Relaxed surfaces of Sc4Se3S (Cmmm)

Miller indices refer to the conventional cell with roughly a = 7.6 Å, b = 10.7 Å, c = 3.8 Å. A slab's termination, or an adsorbate's site, needn't be the most stable one. Unless it was free, the lattice is the bulk crystal's, which may come from another functional.

A (010) slab (3 S, 12 Sc and 9 Se atoms), relaxed in PBEsol with the first 8 atoms held:
24
Lattice="3.7518 0 0 0 7.5939 0 0 0 28.4138" pbc="T T F"
Sc 1.876 3.797 12.793
Se 0 1.898 12.95
Se 0 5.695 12.95
Sc 1.876 0 13.107
S 1.876 0 15.621
Sc 0 1.716 15.621
Se 1.876 3.797 15.621
Sc 0 5.878 15.621
Se 0 1.892 7.388
Se 0 5.701 7.388
Sc 1.876 0 7.857
Sc 1.876 3.797 7.891
Sc 0 2.06 10.191
Sc 0 5.534 10.191
S 1.876 3.797 10.318
Se 1.876 0 10.406
Sc 1.876 0 18.214
Se 0 1.906 18.236
Se 0 5.688 18.236
Sc 1.876 3.797 18.484
Sc 0 2.051 20.788
Sc 0 5.543 20.788
Se 1.876 0 21.095
S 1.876 3.797 21.123

A (201) slab (4 S, 16 Sc and 12 Se atoms), relaxed in PBEsol:
32
Lattice="7.5522 0 0 -0.0066 7.5522 0 0 0 23.1623" pbc="T T F"
Se 6.594 2.822 7.278
Se 2.816 6.596 7.278
S 2.817 2.819 7.423
Se 6.582 6.588 7.451
Sc 0.994 0.995 7.836
Sc 4.632 1.009 7.781
Sc 1.005 4.633 7.781
Sc 4.625 4.629 7.776
Sc 2.737 2.739 10.021
Sc 6.689 2.729 10.032
Sc 2.723 6.691 10.032
S 0.943 0.944 10.319
Se 4.708 4.712 10.347
Sc 6.69 6.696 10.251
Se 4.703 0.94 10.377
Se 0.936 4.704 10.377
Se 2.837 2.84 12.815
Se 6.61 2.848 12.785
Se 2.842 6.612 12.785
S 6.603 6.608 12.843
Sc 0.855 0.856 12.911
Sc 4.823 0.861 13.131
Sc 0.856 4.823 13.131
Sc 4.809 4.813 13.141
Sc 6.552 6.557 15.326
Sc 2.921 2.924 15.386
Sc 6.54 2.919 15.382
Sc 2.914 6.543 15.382
Se 0.964 0.965 15.711
S 4.729 4.733 15.739
Se 4.729 0.956 15.884
Se 0.952 4.73 15.884
